Relaxed surfaces of LiEr3In4 (P4/mmm)

Miller indices refer to the conventional cell with roughly a = 3.5 Å, c = 16.1 Å. A slab's termination, or an adsorbate's site, needn't be the most stable one. Unless it was free, the lattice is the bulk crystal's, which may come from another functional.

A (110) slab with In8Li8 beyond the crystal's formula (9 Er, 20 In and 11 Li atoms), relaxed in r2SCAN+rVV10:
40
Lattice="4.8247 0 0 0 16.0324 0 0 0 24.9294" pbc="T T F"
Li 0 0 7.283
Li 0 3.741 7.586
Li 0 12.291 7.586
Li 0 8.016 7.707
In 2.412 1.577 7.76
In 2.412 5.939 7.794
In 2.412 10.093 7.794
In 2.412 14.455 7.76
In 0 1.613 9.875
In 0 14.419 9.875
Er 2.412 3.729 9.968
In 0 5.856 9.961
In 0 10.177 9.961
Er 2.412 12.303 9.968
Er 2.412 8.016 10.087
Li 2.412 0 10.201
Li 0 0 12.465
In 2.412 1.626 12.465
Er 0 3.686 12.465
In 2.412 5.831 12.465
Er 0 8.016 12.465
In 2.412 10.201 12.465
Er 0 12.347 12.465
In 2.412 14.406 12.465
Li 2.412 0 14.729
Er 2.412 8.016 14.842
Er 2.412 3.729 14.961
In 0 5.856 14.969
In 0 10.177 14.969
Er 2.412 12.303 14.961
In 0 1.613 15.055
In 0 14.419 15.055
In 2.412 5.939 17.135
In 2.412 10.093 17.135
In 2.412 1.577 17.17
Li 0 8.016 17.222
In 2.412 14.455 17.17
Li 0 3.741 17.344
Li 0 12.291 17.344
Li 0 0 17.646

A (110) slab with Er2In8Li6 beyond the crystal's formula (11 Er, 20 In and 9 Li atoms, net moment 0.3 μB), relaxed in r2SCAN+rVV10:
40
Lattice="4.8247 0 0 0 16.0324 0 0 0 24.9294" pbc="T T F"
Li 0 0 7.276
Li 0 3.827 7.553
Er 0 8.016 7.641
Li 0 12.205 7.553
In 2.412 5.913 7.705
In 2.412 10.119 7.705
In 2.412 1.59 7.759
In 2.412 14.442 7.759
In 0 1.628 9.854
In 0 14.405 9.854
Er 2.412 3.71 9.982
In 0 5.824 9.974
In 0 10.209 9.974
Er 2.412 12.323 9.982
Er 2.412 8.016 10.119
Li 2.412 0 10.189
Li 0 0 12.465
In 2.412 1.632 12.465
Er 0 3.736 12.465
In 2.412 5.829 12.465
Er 0 8.016 12.465
In 2.412 10.203 12.465
Er 0 12.297 12.465
In 2.412 14.4 12.465
Li 2.412 0 14.74
Er 2.412 8.016 14.81
Er 2.412 3.71 14.947
Er 2.412 12.323 14.947
In 0 5.824 14.955
In 0 10.209 14.955
In 0 1.628 15.076
In 0 14.405 15.076
In 2.412 1.59 17.171
In 2.412 5.913 17.224
In 2.412 10.119 17.224
In 2.412 14.442 17.171
Er 0 8.016 17.288
Li 0 3.827 17.376
Li 0 12.205 17.376
Li 0 0 17.653

A (110) slab with ErIn4Li3 beyond the crystal's formula (13 Er, 20 In and 7 Li atoms, net moment 0.3 μB), relaxed in r2SCAN+rVV10:
40
Lattice="4.8247 0 0 0 16.0324 0 0 0 24.9294" pbc="T T F"
Li 0 0.062 7.237
Er 0 3.838 7.531
In 2.412 1.649 7.63
Er 0 8.054 7.6
Li 0 12.262 7.59
In 2.412 5.92 7.67
In 2.412 10.166 7.695
In 2.412 14.456 7.804
In 0 1.57 9.871
In 0 10.233 9.944
In 0 14.431 9.889
Er 2.412 3.694 10.031
In 0 5.879 10.014
Er 2.412 12.328 10.035
Er 2.412 8.067 10.101
Li 2.412 0.027 10.154
In 2.412 5.84 12.412
Li 0 0 12.465
In 2.412 1.603 12.471
Er 0 3.739 12.452
Er 0 8.016 12.465
In 2.412 10.192 12.517
Er 0 12.294 12.478
In 2.412 14.429 12.458
Er 2.412 7.965 14.828
Li 2.412 16.006 14.776
Er 2.412 3.705 14.894
In 0 10.154 14.916
Er 2.412 12.338 14.898
In 0 1.602 15.041
In 0 5.799 14.986
In 0 14.462 15.059
In 2.412 1.576 17.125
In 2.412 5.867 17.235
Li 0 3.77 17.34
Er 0 7.979 17.329
In 2.412 10.113 17.259
In 2.412 14.383 17.3
Er 0 12.194 17.398
Li 0 15.97 17.692

A (110) slab (15 Er, 20 In and 5 Li atoms, net moment 0.6 μB), relaxed in r2SCAN+rVV10:
40
Lattice="4.8247 0 0 0 16.0324 0 0 0 24.9294" pbc="T T F"
Li 0 0 7.196
In 2.412 1.652 7.648
Er 0 3.787 7.564
Er 0 8.016 7.596
Er 0 12.246 7.564
In 2.412 14.381 7.648
In 2.412 5.892 7.682
In 2.412 10.141 7.682
In 0 1.548 9.893
In 0 14.484 9.893
In 0 5.852 10.012
In 0 10.18 10.012
Li 2.412 0 10.097
Er 2.412 3.68 10.073
Er 2.412 8.016 10.103
Er 2.412 12.352 10.073
Li 0 0 12.465
In 2.412 1.572 12.465
Er 0 3.717 12.465
In 2.412 5.834 12.465
Er 0 8.016 12.465
In 2.412 10.199 12.465
Er 0 12.316 12.465
In 2.412 14.46 12.465
Li 2.412 0 14.833
Er 2.412 8.016 14.826
Er 2.412 3.68 14.856
In 0 5.852 14.917
In 0 10.18 14.917
Er 2.412 12.352 14.856
In 0 1.548 15.037
In 0 14.484 15.037
In 2.412 5.892 17.247
In 2.412 10.141 17.247
In 2.412 1.652 17.281
Er 0 8.016 17.333
In 2.412 14.381 17.281
Er 0 3.787 17.365
Er 0 12.246 17.365
Li 0 0 17.733

A (110) slab with Li2 beyond the crystal's formula (12 Er, 16 In and 6 Li atoms, net moment 0.8 μB), relaxed in r2SCAN+rVV10:
34
Lattice="4.8247 0 0 0 16.0324 0 0 0 27.3417" pbc="T T F"
Li 0 0 7.959
Li 2.412 0 9.901
Er 2.412 3.785 9.949
Er 2.412 12.248 9.949
Er 2.412 8.016 9.966
In 0 1.756 10.089
In 0 5.902 10.082
In 0 10.131 10.082
In 0 14.276 10.089
In 2.412 1.589 12.328
In 2.412 14.443 12.328
In 2.412 5.864 12.392
In 2.412 10.168 12.392
Er 0 3.724 12.517
Er 0 8.016 12.521
Er 0 12.308 12.517
Li 0 0 12.575
Li 2.412 0 14.767
Er 2.412 3.724 14.825
Er 2.412 8.016 14.821
Er 2.412 12.308 14.825
In 0 1.589 15.014
In 0 5.864 14.95
In 0 10.168 14.95
In 0 14.443 15.014
In 2.412 1.756 17.253
In 2.412 5.902 17.26
In 2.412 10.131 17.26
In 2.412 14.276 17.253
Li 0 0 17.441
Er 0 3.785 17.393
Er 0 8.016 17.376
Er 0 12.248 17.393
Li 2.412 0 19.383

A (110) slab with Er3In2Li3 beyond the crystal's formula (15 Er, 18 In and 7 Li atoms, net moment 1.2 μB), relaxed in r2SCAN+rVV10:
40
Lattice="4.8247 0 0 0 16.0324 0 0 0 24.9294" pbc="T T F"
Li 0 0.23 7.364
Er 0 3.855 7.58
Er 0 8.002 7.581
In 2.412 10.128 7.641
Er 0 12.06 7.623
In 2.412 1.766 7.702
In 2.412 5.927 7.667
Li 2.412 14.587 7.755
In 0 14.456 9.75
In 0 1.578 9.927
In 0 5.857 10.044
Er 2.412 12.329 10.049
Li 2.412 0.011 10.103
Er 2.412 3.706 10.127
Er 2.412 7.994 10.094
In 0 10.151 10.067
In 2.412 10.185 12.442
Er 0 12.349 12.433
In 2.412 14.465 12.403
Li 0 0 12.465
In 2.412 1.567 12.526
Er 0 3.683 12.497
In 2.412 5.848 12.488
Er 0 8.016 12.465
Er 2.412 8.038 14.835
Er 2.412 12.326 14.803
Li 2.412 16.022 14.827
Er 2.412 3.703 14.88
In 0 5.882 14.863
In 0 10.175 14.886
In 0 14.454 15.002
In 0 1.576 15.18
Li 2.412 1.445 17.174
In 2.412 14.266 17.228
Er 0 3.973 17.306
In 2.412 5.905 17.288
Er 0 8.03 17.348
In 2.412 10.106 17.262
Er 0 12.178 17.349
Li 0 15.802 17.565

A (110) slab with Er8In8 beyond the crystal's formula (17 Er, 20 In and 3 Li atoms, net moment 0.6 μB), relaxed in r2SCAN+rVV10:
40
Lattice="4.8247 0 0 0 16.0324 0 0 0 24.9294" pbc="T T F"
Er 0 0 7.308
In 2.412 1.878 7.512
Er 0 3.883 7.504
Er 0 12.15 7.504
In 2.412 14.155 7.512
Er 0 8.016 7.569
In 2.412 5.927 7.659
In 2.412 10.105 7.659
Li 2.412 0 9.916
In 0 1.611 10.01
In 0 5.867 10.007
In 0 10.165 10.007
In 0 14.421 10.01
Er 2.412 3.709 10.078
Er 2.412 8.016 10.101
Er 2.412 12.324 10.078
Li 0 0 12.465
In 2.412 1.552 12.465
Er 0 3.727 12.465
In 2.412 5.854 12.465
Er 0 8.016 12.465
In 2.412 10.179 12.465
Er 0 12.306 12.465
In 2.412 14.481 12.465
Er 2.412 8.016 14.828
In 0 1.611 14.92
Er 2.412 3.709 14.851
In 0 5.867 14.922
In 0 10.165 14.922
Er 2.412 12.324 14.851
In 0 14.421 14.92
Li 2.412 0 15.014
In 2.412 5.927 17.271
In 2.412 10.105 17.271
In 2.412 1.878 17.417
Er 0 3.883 17.425
Er 0 8.016 17.361
Er 0 12.15 17.425
In 2.412 14.155 17.417
Er 0 0 17.621
